Relaxed point defects in Tb5Se6 (C2/m)

Each is one defect in a periodic cell, named by the atoms that it adds and removes. Nearby atoms may have rearranged, and its site needn't be the most stable one. Unless it was free, the lattice is the bulk crystal's, which may come from another functional.

One Se vacancy (Se35Tb30), relaxed in r2SCAN+rVV10:
65
Lattice="12.8112 0 0.0189 8.9401 8.5881 -7.6512 -8.9401 8.5881 7.6512" pbc="T T T"
Se 15.288 8.588 -7.61
Se 19.174 8.588 -6.356
Tb 12.729 8.588 -6.275
Tb 10.188 5.725 -5.076
Se 16.609 5.725 -5.068
Tb 16.583 8.588 -5.051
Tb 10.188 11.452 -5.076
Se 16.609 11.451 -5.068
Se 7.686 5.78 -3.824
Se 14.07 8.588 -3.811
Se 7.686 11.396 -3.824
Tb 5.166 5.724 -2.574
Se 11.538 5.741 -2.567
Se 5.151 8.588 -2.562
Se 11.538 11.435 -2.567
Tb 5.166 11.452 -2.574
Tb 11.574 2.884 -2.544
Tb 11.563 8.588 -2.546
Tb 11.574 14.292 -2.544
Tb 2.502 2.859 -1.322
Se 8.974 2.86 -1.259
Se 2.583 5.724 -1.272
Tb 8.921 5.724 -1.319
Tb 2.514 8.588 -1.339
Se 8.981 8.588 -1.278
Se 2.583 11.452 -1.272
Tb 8.921 11.452 -1.319
Tb 2.502 14.317 -1.322
Se 8.974 14.316 -1.259
Se 0.003 2.849 0.009
Tb 6.392 2.865 0.021
Se 6.409 5.727 0.011
Tb 12.802 5.702 -0.002
Tb 6.408 8.588 0.011
Se 12.816 8.588 0
Se 6.409 11.449 0.011
Tb 12.802 11.474 -0.002
Se 0.003 14.328 0.009
Tb 6.392 14.311 0.021
Se 3.827 2.863 1.286
Tb 10.307 2.863 1.347
Tb 3.897 5.714 1.343
Se 10.237 5.725 1.296
Se 3.828 8.588 1.281
Tb 10.306 8.588 1.34
Tb 3.897 11.462 1.343
Se 10.237 11.451 1.296
Se 3.827 14.313 1.286
Tb 10.307 14.314 1.347
Se 1.267 5.71 2.565
Tb 7.654 5.725 2.595
Tb 1.253 8.588 2.576
Se 7.671 8.588 2.577
Se 1.267 11.466 2.565
Tb 7.654 11.451 2.595
Se 5.14 5.729 3.841
Se -1.268 8.588 3.831
Se 5.14 11.448 3.841
Se -3.795 5.725 5.094
Tb -3.787 8.588 5.079
Se 2.588 8.588 5.121
Se -3.795 11.451 5.094
Tb -0.045 8.588 6.344
Se -6.368 8.588 6.367
Tb 3.871 8.588 7.659
